Relaxed point defects in Ga2MoO6 (P42/mnm)

Each is one defect in a periodic cell, named by the atoms that it adds and removes. Nearby atoms may have rearranged, and its site needn't be the most stable one. Unless it was free, the lattice is the bulk crystal's, which may come from another functional.

One interstitial Cu atom (CuGa20Mo10O60, charge +1), loosely relaxed in r2SCAN:
91
Lattice="4.58 0 -8.8531 9.1599 4.58 0 4.58 -9.1599 0" pbc="T T T"
O 10.561 -7.82 -8.83
O 7.778 -5.874 -8.803
Mo 13.723 -4.559 -8.826
O 15.062 -3.159 -8.837
O 12.348 -1.403 -8.823
Cu 7.12 -0.879 -7.451
O 8.221 -8.208 -7.409
Ga 11.514 -6.871 -7.398
O 10.088 -5.492 -7.425
O 14.649 -5.435 -7.439
Ga 6.627 -3.751 -7.368
O 8.397 -3.678 -7.367
O 12.816 -3.682 -7.421
Ga 16.005 -2.32 -7.376
O 10.076 -0.869 -7.417
O 5.283 -0.841 -7.359
O 14.737 -0.772 -7.367
O 12.838 0.836 -7.44
O 8.277 0.887 -7.394
Ga 11.445 2.323 -7.404
Ga 11.386 -2.353 -7.345
Ga 13.737 -4.556 -5.855
O 12.314 -1.437 -5.874
Ga 4.475 0.109 -5.856
Ga 9.277 0.12 -5.868
O 10.596 1.462 -5.883
O 7.742 -5.928 -5.808
O 12.363 -5.937 -5.841
Ga 9.217 -4.584 -5.839
O 5.876 -3.226 -5.777
O 10.572 -3.203 -5.804
O 15.1 -3.166 -5.824
Ga 13.603 -0.05 -5.832
O 5.985 1.419 -5.831
O 12.319 3.21 -5.843
O 7.838 -1.32 -5.716
Mo 6.891 -2.211 -4.471
O 8.213 -8.188 -4.392
Mo 11.464 -6.853 -4.429
Mo 6.826 -6.812 -4.4
O 5.443 -5.509 -4.393
O 10.081 -5.498 -4.393
O 8.213 -3.64 -4.434
O 12.824 -3.628 -4.391
Mo 11.464 -2.289 -4.361
O 5.497 -0.887 -4.45
O 10.133 -0.885 -4.444
O 12.753 0.926 -4.413
O 8.264 0.967 -4.424
Mo 11.462 2.372 -4.389
O 10.081 3.684 -4.4
O 5.973 -7.762 -2.973
O 7.735 -5.947 -2.988
O 12.341 -5.936 -2.99
Ga 9.113 -4.555 -2.976
Ga 4.563 -4.486 -2.987
O 5.955 -3.168 -2.982
O 10.518 -3.158 -3.008
O 3.228 -1.373 -3.019
O 7.782 -1.391 -2.981
O 12.35 -1.366 -2.965
Ga 9.19 -0.023 -3.035
Ga 4.605 0.056 -2.998
O 5.992 1.425 -3.001
O 10.526 1.405 -2.993
Ga 13.725 -4.546 -2.939
Ga 6.868 -2.37 -1.508
O 5.616 -0.846 -1.477
O 8.176 0.912 -1.489
Ga 6.789 2.404 -1.467
Ga 6.933 -6.945 -1.442
O 5.513 -5.532 -1.425
O 10.022 -5.42 -1.434
O 3.688 -3.715 -1.39
O 8.26 -3.676 -1.42
O 12.809 -3.636 -1.382
Ga 2.263 -2.353 -1.439
Ga 11.439 -2.259 -1.402
O 10.002 -0.902 -1.39
O 3.75 0.921 -1.422
O 10.069 3.697 -1.432
O 3.378 -1.395 -0.22
Mo 4.7 -4.677 -0.059
Mo 4.705 -0.075 -0.074
Mo 8.905 0.015 -0.137
O 10.417 1.361 -0.067
O 7.803 -5.941 -0.005
O 5.952 -3.223 -0.003
O 5.98 1.383 -0.013
O 7.788 3.201 -0.017
Mo 9.171 4.553 -0.005

One interstitial Cu atom (CuGa20Mo10O60, charge +3), loosely relaxed in r2SCAN:
91
Lattice="4.58 0 -8.8531 9.1599 4.58 0 4.58 -9.1599 0" pbc="T T T"
O 10.494 -7.794 -8.83
O 10.546 -3.239 -8.842
Mo 13.661 -0.023 -8.838
O 10.576 1.346 -8.824
O 12.357 3.258 -8.849
O 7.669 -1.223 -8.626
O 14.604 -0.885 -7.454
O 8.287 -8.289 -7.429
Ga 11.441 -6.605 -7.407
O 14.649 -5.505 -7.446
O 10 -5.418 -7.404
O 8.263 -3.697 -7.41
O 12.874 -3.706 -7.447
Ga 6.752 -2.599 -7.37
Ga 11.452 -2.34 -7.383
Ga 16.004 -2.257 -7.406
O 5.415 -1.012 -7.366
O 10.028 -0.886 -7.412
O 12.828 0.915 -7.432
O 8.351 1.002 -7.367
Cu 6.886 -0.008 -7.343
Ga 11.495 2.344 -7.334
O 6.094 1.226 -6.065
O 7.742 -5.951 -5.864
Ga 13.791 -4.565 -5.886
Ga 9.152 -4.548 -5.876
O 15.164 -3.188 -5.871
O 12.319 -1.389 -5.875
Ga 13.688 -0.02 -5.853
O 12.335 -5.947 -5.829
O 5.94 -3.26 -5.789
O 10.572 -3.187 -5.83
O 7.769 -1.395 -5.792
Ga 4.514 -0.027 -5.84
Ga 9.279 -0.001 -5.821
O 10.607 1.39 -5.832
O 12.339 3.187 -5.81
O 10.077 -5.605 -4.481
O 10.091 3.642 -4.452
O 8.278 -8.184 -4.445
Mo 6.878 -6.809 -4.443
O 5.478 -5.536 -4.416
O 8.254 -3.661 -4.41
O 12.863 -3.628 -4.432
Mo 6.884 -2.275 -4.403
Mo 11.474 -2.309 -4.404
O 5.498 -0.945 -4.404
O 10.093 -0.933 -4.375
O 8.249 0.928 -4.434
O 12.809 0.924 -4.382
Mo 6.952 2.319 -4.365
Mo 11.447 2.255 -4.365
O 6.027 -7.776 -2.989
O 7.767 -5.974 -3.001
O 12.381 -5.941 -3.03
Ga 4.595 -4.571 -2.966
Ga 9.183 -4.626 -2.993
Ga 13.852 -4.552 -3.039
O 5.983 -3.227 -2.968
O 10.573 -3.231 -3.03
O 7.734 -1.407 -2.965
O 12.342 -1.36 -2.987
Ga 4.53 0.031 -3.016
Ga 9.133 -0.017 -2.955
O 5.997 1.362 -3.028
O 10.519 1.414 -2.989
O 3.167 -1.358 -2.943
Ga 6.892 -6.905 -1.452
O 12.792 -3.625 -1.516
Ga 6.916 -2.412 -1.454
Ga 11.368 -2.197 -1.469
Ga 6.885 2.299 -1.458
O 5.454 -5.499 -1.399
O 10.088 -5.522 -1.438
O 8.334 -3.708 -1.433
Ga 2.235 -2.198 -1.397
O 5.462 -0.984 -1.422
O 9.98 -0.904 -1.428
O 3.72 0.873 -1.359
O 8.22 0.911 -1.428
O 10.014 3.731 -1.397
O 3.658 -3.584 -1.347
Mo 13.55 -4.442 -0.126
Mo 4.801 -0.021 -0.079
O 10.486 1.349 -0.056
O 3.19 -5.941 -0.01
O 7.787 -5.929 -0.043
Mo 4.559 -4.572 -0.046
Mo 9.199 -4.574 -0.005
O 10.563 -3.225 -0.014
O 7.743 -1.375 -0.002

One interstitial Cu atom (CuGa20Mo10O60, charge -1), loosely relaxed in r2SCAN:
91
Lattice="4.58 0 -8.8531 9.1599 4.58 0 4.58 -9.1599 0" pbc="T T T"
O 12.34 -1.366 -8.85
O 10.507 -7.727 -8.838
O 15.139 -3.201 -8.848
O 7.792 -1.4 -8.815
Cu 6.852 0.037 -7.574
O 8.273 -8.25 -7.405
Ga 11.495 -6.635 -7.409
O 14.635 -5.481 -7.426
O 10.042 -5.428 -7.407
O 8.264 -3.711 -7.409
O 12.861 -3.68 -7.428
Ga 6.811 -2.498 -7.395
Ga 11.451 -2.321 -7.389
Ga 16.033 -2.243 -7.391
O 5.325 -1.046 -7.375
O 10.044 -0.896 -7.406
O 14.615 -0.887 -7.425
O 12.837 0.917 -7.424
O 8.418 1.059 -7.377
Ga 11.449 2.299 -7.383
O 7.755 -5.959 -5.85
Ga 9.151 -4.567 -5.869
Ga 13.764 -4.56 -5.881
O 10.553 -3.182 -5.854
O 15.144 -3.178 -5.871
O 7.752 -1.378 -5.867
O 12.327 -1.385 -5.87
Ga 4.508 -0.013 -5.851
Ga 13.704 -0.006 -5.878
O 5.976 1.373 -5.869
O 12.342 -5.916 -5.84
O 5.962 -3.235 -5.827
Ga 9.22 0.008 -5.847
O 10.589 1.383 -5.848
O 12.301 3.202 -5.848
O 8.227 -8.221 -4.419
Mo 6.847 -6.85 -4.42
O 5.479 -5.515 -4.425
O 10.075 -5.51 -4.433
O 8.241 -3.635 -4.423
O 12.837 -3.632 -4.425
Mo 6.868 -2.263 -4.425
Mo 11.461 -2.3 -4.417
O 5.485 -0.924 -4.427
O 10.082 -0.925 -4.403
O 8.241 0.932 -4.434
O 12.815 0.933 -4.415
Mo 6.865 2.283 -4.442
Mo 11.446 2.284 -4.402
O 10.077 3.656 -4.43
O 5.974 -7.768 -2.983
O 7.763 -5.96 -2.992
O 12.343 -5.962 -2.996
Ga 4.583 -4.568 -2.978
Ga 9.16 -4.579 -2.984
Ga 13.754 -4.595 -2.989
O 5.978 -3.194 -2.983
O 10.569 -3.191 -2.991
O 3.188 -1.377 -2.979
O 7.744 -1.375 -2.993
O 12.348 -1.37 -2.98
Ga 4.557 0.024 -2.983
Ga 9.153 0.009 -2.97
O 5.971 1.387 -2.997
O 10.539 1.408 -2.978
Ga 6.89 -6.876 -1.457
O 12.818 -3.669 -1.455
Ga 6.892 -2.332 -1.462
Ga 11.423 -2.236 -1.463
Ga 6.87 2.303 -1.496
O 5.473 -5.478 -1.428
O 10.06 -5.476 -1.439
O 3.681 -3.659 -1.423
O 8.304 -3.657 -1.441
Ga 2.273 -2.255 -1.443
O 5.491 -0.906 -1.447
O 10.014 -0.91 -1.44
O 3.688 0.885 -1.402
O 8.248 0.905 -1.435
O 10.051 3.712 -1.404
O 3.207 -5.935 -0.005
O 7.8 -5.898 -0.047
Mo 4.576 -4.569 -0.035
Mo 9.208 -4.55 -0.012
Mo 13.623 -4.544 -0.038
O 5.949 -3.211 -0.002
Mo 4.696 -0.014 -0.032
Mo 9.113 -0.014 -0.006
O 10.514 1.334 -0.042
O 5.993 1.353 -0.018
O 7.745 3.246 -0.018

One interstitial Cu atom (CuGa20Mo10O60, charge +2, atomic moments summing to 0.9 μB), loosely relaxed in r2SCAN:
91
Lattice="4.58 0 -8.8531 9.1599 4.58 0 4.58 -9.1599 0" pbc="T T T"
O 7.774 -5.937 -8.851
Mo 13.67 -0.021 -8.851
O 10.577 1.341 -8.851
O 10.541 -7.818 -8.772
O 10.539 -3.23 -8.848
O 7.749 -1.32 -8.73
O 8.29 -8.277 -7.417
Ga 11.511 -6.621 -7.404
O 14.64 -5.5 -7.446
O 10.036 -5.438 -7.406
O 8.268 -3.711 -7.409
O 12.87 -3.692 -7.45
Ga 6.768 -2.562 -7.406
Ga 11.449 -2.333 -7.387
Ga 16.009 -2.257 -7.393
O 5.366 -1.04 -7.376
O 10.033 -0.88 -7.408
O 14.605 -0.887 -7.446
Cu 6.882 -0.01 -7.361
O 12.838 0.918 -7.437
O 8.386 1.04 -7.372
Ga 11.465 2.312 -7.355
Ga 9.155 -4.567 -5.873
Ga 13.788 -4.562 -5.876
O 15.155 -3.188 -5.868
O 12.32 -1.385 -5.871
Ga 13.701 -0.018 -5.862
O 6.036 1.33 -5.898
O 7.744 -5.964 -5.847
O 12.351 -5.912 -5.815
O 5.959 -3.251 -5.809
O 10.567 -3.187 -5.834
O 7.743 -1.35 -5.827
Ga 4.502 -0.044 -5.848
Ga 9.257 0.03 -5.83
O 10.611 1.386 -5.831
O 12.309 3.187 -5.826
O 8.247 -8.213 -4.43
Mo 6.868 -6.834 -4.416
O 10.062 -5.551 -4.443
O 5.479 -5.533 -4.416
O 8.251 -3.636 -4.423
O 12.853 -3.621 -4.425
Mo 6.882 -2.271 -4.421
Mo 11.469 -2.303 -4.408
O 5.484 -0.945 -4.415
O 10.084 -0.931 -4.392
O 8.251 0.94 -4.419
O 12.822 0.931 -4.396
Mo 6.874 2.279 -4.431
Mo 11.453 2.269 -4.371
O 10.092 3.644 -4.435
O 5.99 -7.792 -2.984
O 7.76 -5.972 -3.003
O 12.349 -5.952 -3.021
Ga 4.596 -4.57 -2.969
Ga 9.175 -4.595 -2.987
Ga 13.783 -4.6 -3.018
O 5.987 -3.216 -2.979
O 10.578 -3.21 -3.013
O 3.186 -1.368 -2.959
O 7.734 -1.391 -2.987
O 12.343 -1.36 -2.987
Ga 4.549 0.028 -3.004
Ga 9.142 -0.004 -2.964
O 5.982 1.376 -3.007
O 10.538 1.406 -2.987
O 12.82 -3.628 -1.464
Ga 6.911 -2.387 -1.461
Ga 11.392 -2.208 -1.459
Ga 6.877 2.306 -1.492
Ga 6.877 -6.926 -1.436
O 5.464 -5.519 -1.393
O 10.072 -5.498 -1.432
O 8.328 -3.682 -1.441
O 3.683 -3.633 -1.381
Ga 2.28 -2.221 -1.405
O 5.485 -0.951 -1.437
O 9.986 -0.917 -1.432
O 3.706 0.875 -1.37
O 8.23 0.906 -1.422
O 10.033 3.713 -1.376
O 7.793 -5.911 -0.061
Mo 13.572 -4.507 -0.084
Mo 4.762 -0.036 -0.066
O 10.505 1.324 -0.07
Mo 4.572 -4.582 -0.035
Mo 9.203 -4.567 -0.006
O 10.566 -3.219 -0.005
O 7.745 -1.373 -0.001
O 7.754 3.253 -0.007

One interstitial Cu atom (CuGa20Mo10O60, charge +3), loosely relaxed in HSE06:
91
Lattice="4.58 0 -8.8531 9.1599 4.58 0 4.58 -9.1599 0" pbc="T T T"
O 7.761 -5.935 -8.847
O 10.539 -3.249 -8.809
Mo 13.603 -0.029 -8.846
O 10.556 1.34 -8.814
O 7.662 -1.219 -8.594
O 8.266 -8.303 -7.471
O 14.651 -5.494 -7.474
O 14.599 -0.865 -7.495
O 12.813 0.907 -7.476
Ga 11.39 -6.601 -7.396
O 9.973 -5.397 -7.39
O 8.251 -3.689 -7.393
O 12.874 -3.733 -7.45
Ga 6.689 -2.671 -7.412
Ga 11.461 -2.344 -7.368
Ga 15.953 -2.267 -7.424
O 5.422 -1.018 -7.375
O 10.04 -0.881 -7.411
O 8.36 0.969 -7.354
Cu 6.894 -0.031 -7.343
Ga 11.52 2.391 -7.328
O 6.098 1.182 -6.121
O 7.74 -5.968 -5.869
Ga 13.823 -4.554 -5.879
Ga 9.168 -4.504 -5.875
O 15.165 -3.174 -5.873
O 12.341 -1.391 -5.867
Ga 4.527 -0.041 -5.856
Ga 13.698 -0.029 -5.854
O 12.319 -5.975 -5.82
O 5.928 -3.261 -5.8
O 10.605 -3.161 -5.805
Ga 9.33 0.066 -5.824
O 10.646 1.43 -5.832
O 12.358 3.185 -5.808
O 7.795 -1.402 -5.694
O 8.284 -8.18 -4.471
Mo 6.933 -6.77 -4.464
O 10.104 -5.596 -4.477
O 10.106 3.638 -4.465
O 5.516 -5.54 -4.429
O 8.24 -3.688 -4.404
O 12.863 -3.626 -4.412
Mo 11.491 -2.313 -4.383
Mo 6.894 -2.242 -4.424
O 5.506 -0.96 -4.382
O 10.114 -0.915 -4.392
O 8.249 0.94 -4.425
O 12.816 0.926 -4.379
Mo 11.477 2.244 -4.339
Mo 6.993 2.36 -4.33
Ga 13.945 -4.528 -3.052
O 10.576 -3.194 -3.051
O 6.048 -7.742 -2.989
O 7.774 -6.007 -3.009
O 12.385 -5.934 -3.026
Ga 4.641 -4.586 -2.985
Ga 9.18 -4.624 -3.004
O 7.715 -1.456 -2.961
O 3.176 -1.358 -2.951
O 12.361 -1.345 -2.989
Ga 9.122 -0.051 -2.973
Ga 4.518 0.067 -3.026
O 6.001 1.376 -3.046
O 10.529 1.424 -3.03
O 5.97 -3.242 -2.945
O 12.764 -3.626 -1.483
Ga 6.885 -2.483 -1.456
Ga 11.355 -2.141 -1.456
Ga 6.9 -6.953 -1.437
O 5.435 -5.483 -1.363
O 10.073 -5.521 -1.43
O 8.326 -3.75 -1.432
Ga 2.206 -2.152 -1.376
O 5.466 -0.986 -1.365
O 9.962 -0.884 -1.45
O 3.733 0.848 -1.36
O 8.198 0.88 -1.436
Ga 6.856 2.281 -1.436
O 9.999 3.747 -1.434
O 3.638 -3.554 -1.269
Mo 4.539 -4.557 -0.058
Mo 13.534 -4.426 -0.132
Mo 4.805 -0.031 -0.06
O 10.441 1.349 -0.1
O 5.88 -7.807 -0.001
O 7.775 -5.95 -0.028
Mo 9.183 -4.587 -0.002
O 10.519 -3.224 -0.034
O 7.756 -1.399 -0.015
O 7.79 3.245 -0.017

One interstitial Cu atom (CuGa20Mo10O60, charge +2, atomic moments summing to 1 μB), loosely relaxed in HSE06:
91
Lattice="4.58 0 -8.8531 9.1599 4.58 0 4.58 -9.1599 0" pbc="T T T"
Mo 13.631 -0.019 -8.851
O 10.528 -7.819 -8.764
O 7.779 -5.939 -8.834
O 10.528 -3.234 -8.824
O 7.756 -1.315 -8.717
O 14.65 -5.489 -7.481
O 12.874 -3.71 -7.478
O 14.6 -0.873 -7.482
O 12.822 0.905 -7.474
O 8.295 -8.296 -7.432
Ga 11.54 -6.564 -7.407
O 10.035 -5.426 -7.397
O 8.265 -3.725 -7.4
Ga 6.734 -2.615 -7.408
Ga 11.469 -2.34 -7.383
Ga 15.983 -2.254 -7.391
O 5.374 -1.03 -7.355
O 10.033 -0.858 -7.42
Cu 6.88 -0.004 -7.385
O 8.382 1.03 -7.352
Ga 11.472 2.325 -7.352
Ga 9.16 -4.56 -5.876
Ga 13.794 -4.55 -5.867
O 15.146 -3.182 -5.874
O 12.334 -1.383 -5.867
Ga 4.486 -0.102 -5.852
Ga 13.709 -0.027 -5.855
O 7.733 -5.991 -5.833
O 12.365 -5.903 -5.808
O 5.944 -3.263 -5.806
O 10.588 -3.162 -5.82
O 7.733 -1.379 -5.771
Ga 9.277 0.092 -5.837
O 6.05 1.351 -5.848
O 10.63 1.415 -5.827
O 12.304 3.159 -5.83
O 8.235 -8.23 -4.457
Mo 6.88 -6.821 -4.412
O 5.493 -5.551 -4.411
O 10.078 -5.534 -4.437
O 8.237 -3.651 -4.423
O 12.841 -3.607 -4.407
Mo 6.899 -2.253 -4.428
Mo 11.471 -2.307 -4.403
O 5.491 -0.957 -4.394
O 10.09 -0.916 -4.418
O 8.24 0.938 -4.408
O 12.815 0.932 -4.396
Mo 6.855 2.272 -4.441
O 10.113 3.644 -4.445
Mo 11.458 2.253 -4.34
O 5.992 -7.793 -2.983
O 7.767 -6.008 -3.031
O 12.356 -5.959 -3.034
Ga 4.608 -4.567 -2.981
Ga 9.175 -4.586 -2.998
Ga 13.811 -4.62 -3.032
O 5.973 -3.232 -2.966
O 10.576 -3.164 -3.034
O 3.19 -1.378 -2.959
O 7.718 -1.434 -2.991
O 12.346 -1.342 -2.991
Ga 9.137 -0.026 -2.983
Ga 4.524 0.051 -3.024
O 5.983 1.396 -3.016
O 10.538 1.416 -3.016
O 8.331 -3.716 -1.45
Ga 6.905 -2.462 -1.459
Ga 11.375 -2.141 -1.455
O 9.974 -0.887 -1.453
Ga 6.895 2.319 -1.507
Ga 6.875 -6.983 -1.413
O 5.461 -5.515 -1.355
O 10.081 -5.479 -1.43
O 12.802 -3.622 -1.43
Ga 2.273 -2.166 -1.364
O 5.496 -0.95 -1.402
O 3.716 0.852 -1.375
O 8.224 0.886 -1.423
O 10.021 3.732 -1.378
O 3.672 -3.633 -1.331
O 7.815 -5.924 -0.081
Mo 4.567 -4.582 -0.05
Mo 13.548 -4.483 -0.091
Mo 4.792 -0.043 -0.073
O 10.477 1.331 -0.084
Mo 9.229 -4.572 -0.008
O 10.546 -3.21 -0.022
O 7.759 -1.385 -0.018
O 5.982 1.346 -0.007
O 7.774 3.253 -0.013

One interstitial Cu atom (CuGa20Mo10O60, charge +1), loosely relaxed in HSE06:
91
Lattice="4.58 0 -8.8531 9.1599 4.58 0 4.58 -9.1599 0" pbc="T T T"
O 10.559 -7.841 -8.831
O 7.794 -5.877 -8.808
Mo 13.713 -4.575 -8.814
O 10.514 -3.227 -8.841
O 12.366 -1.408 -8.834
O 14.644 -5.427 -7.465
Cu 7.1 -0.921 -7.455
O 10.064 -0.855 -7.453
O 12.871 0.817 -7.468
O 8.211 -8.187 -7.412
Ga 11.546 -6.901 -7.409
O 10.106 -5.497 -7.435
O 12.813 -3.697 -7.449
Ga 15.973 -2.361 -7.382
O 5.246 -0.79 -7.354
O 8.274 0.868 -7.393
Ga 11.422 2.298 -7.418
Ga 6.626 -3.791 -7.339
O 8.394 -3.72 -7.342
Ga 11.381 -2.367 -7.339
O 14.749 -0.802 -7.348
O 12.305 -1.445 -5.883
Ga 4.43 0.158 -5.869
Ga 9.29 0.182 -5.884
O 10.615 1.475 -5.903
O 7.731 -5.94 -5.751
O 12.375 -5.928 -5.833
Ga 9.229 -4.526 -5.814
Ga 13.735 -4.54 -5.841
O 5.893 -3.229 -5.751
O 10.585 -3.179 -5.802
O 15.086 -3.17 -5.804
Ga 13.577 -0.059 -5.837
O 5.997 1.439 -5.795
O 12.299 3.209 -5.834
O 7.844 -1.334 -5.688
Mo 6.891 -2.176 -4.478
O 10.138 -0.877 -4.471
O 8.202 -8.18 -4.399
Mo 6.804 -6.763 -4.406
Mo 11.475 -6.836 -4.441
O 5.432 -5.507 -4.371
O 10.09 -5.488 -4.398
O 8.202 -3.635 -4.411
O 12.808 -3.614 -4.391
O 5.508 -0.883 -4.444
O 12.741 0.943 -4.438
O 8.269 0.987 -4.416
Mo 11.485 2.426 -4.378
O 10.079 3.672 -4.394
Mo 11.466 -2.271 -4.332
O 3.242 -1.37 -3.06
Ga 9.219 -0.027 -3.056
O 5.974 -7.773 -2.969
O 7.71 -5.972 -2.989
O 12.338 -5.926 -2.985
Ga 9.089 -4.564 -2.98
Ga 4.532 -4.405 -2.997
O 5.952 -3.166 -2.977
O 10.517 -3.138 -3.041
O 7.769 -1.398 -2.994
O 12.352 -1.357 -2.989
Ga 4.612 0.128 -3.028
O 6.023 1.445 -3.013
O 10.549 1.412 -2.987
Ga 13.716 -4.527 -2.941
Ga 6.857 -2.431 -1.51
O 5.629 -0.846 -1.462
O 8.193 0.904 -1.457
Ga 6.766 2.435 -1.465
Ga 6.949 -7.01 -1.445
O 5.525 -5.54 -1.375
O 10.006 -5.399 -1.445
O 3.708 -3.728 -1.386
O 8.26 -3.698 -1.413
O 12.807 -3.638 -1.357
Ga 2.259 -2.443 -1.41
Ga 11.442 -2.256 -1.382
O 10.018 -0.892 -1.402
O 3.792 0.921 -1.448
O 10.048 3.685 -1.408
O 3.369 -1.356 -0.271
Mo 4.722 -0.12 -0.101
Mo 8.905 -0.007 -0.148
O 7.816 -5.957 -0.014
Mo 4.721 -4.729 -0.042
O 10.459 -3.167 0
O 10.431 1.344 -0.031
O 5.971 1.376 -0.031
O 7.784 3.21 -0.006
Mo 9.184 4.53 -0.023
